Relaxed point defects in TiV2O7 (Pa-3)

Each is one defect in a periodic cell, named by the atoms that it adds and removes. Nearby atoms may have rearranged, and its site needn't be the most stable one. Unless it was free, the lattice is the bulk crystal's, which may come from another functional.

One V vacancy (O56Ti8V15, net moment 1 μB), relaxed in r2SCAN:
79
Lattice="-8.5662 -8.5662 0 0 8.5662 8.5662 -8.5662 0 -8.5662" pbc="T T T"
Ti -12.848 -4.311 -8.454
O -7.744 -0.638 -6.97
O -13.774 -5.072 -6.7
O -14.77 -4.381 -6.162
V -7.501 -1.026 -5.345
O -15.302 -5.061 -5.121
O -5.933 -0.573 -4.857
O -8.682 -0.18 -4.356
Ti -17.033 -4.294 -4.318
Ti -12.788 0.001 -4.253
Ti -8.516 -4.244 -4.224
O -12.599 -4.118 -4.167
O -11.143 1.005 -3.766
O -10.032 -3.374 -3.668
O -8.811 2.504 -3.598
O -12.224 -1.525 -3.422
V -9.521 0.988 -3.336
V -11.73 -3.204 -3.216
O -13.68 0.691 -2.67
O -7.625 4.736 -2.658
O -7.549 -3.761 -2.578
O -5.032 0.602 -2.65
O -9.364 0.539 -1.707
O -12.018 -3.692 -1.543
V -7.553 -3.325 -0.959
V -13.918 1.013 -1.034
V -5.282 1.016 -1.007
V -7.564 5.273 -1.047
O -8.06 6.88 -0.951
O -8.062 -1.718 -0.785
O -4.875 2.616 -0.751
O -13.444 2.592 -0.691
O -15.543 0.805 -0.622
O -6.894 0.771 -0.59
O -5.99 5.144 -0.486
O -5.995 -3.513 -0.328
O -8.653 -4.387 -0.084
O -12.933 -0.095 -0.085
O -8.666 4.294 -0.062
Ti -12.837 -4.235 -0.001
Ti -8.586 -0.018 -0.026
O -4.283 -0.026 0.004
O -1.683 -0.952 0.498
O -11.244 -5.156 0.639
O -10.274 -0.77 0.554
O -11.257 3.416 0.72
O -9.183 -6.991 0.847
O -9.096 1.68 0.814
O -3.815 -2.664 0.946
V -9.622 -5.362 1.019
O -12.295 -2.594 0.966
V -3.276 -1.052 1.037
V -11.886 -0.973 1.028
V -9.581 3.274 1.047
O -7.745 -0.545 1.671
O -5.177 3.816 1.715
O -9.349 -4.833 2.596
O -3.362 -0.539 2.622
O -12.112 -0.373 2.603
O -9.284 3.756 2.622
V -7.535 -0.982 3.281
O -4.787 1.616 3.303
V -5.306 3.205 3.265
O -8.037 -2.606 3.5
O -7.746 5.898 3.461
O -5.931 -0.809 3.726
O -6.884 3.31 3.815
O -8.548 0.051 4.289
O -4.237 4.161 4.386
Ti -4.186 8.367 4.414
O -11.217 0.889 4.735
O -1.629 4.906 4.949
O -3.663 6.803 5.118
O -9.129 2.648 5.178
V -9.61 1.051 5.285
V -3.231 5.128 5.372
O -9.499 0.53 6.884
O -3.474 4.768 7
Ti -0.048 8.52 8.525
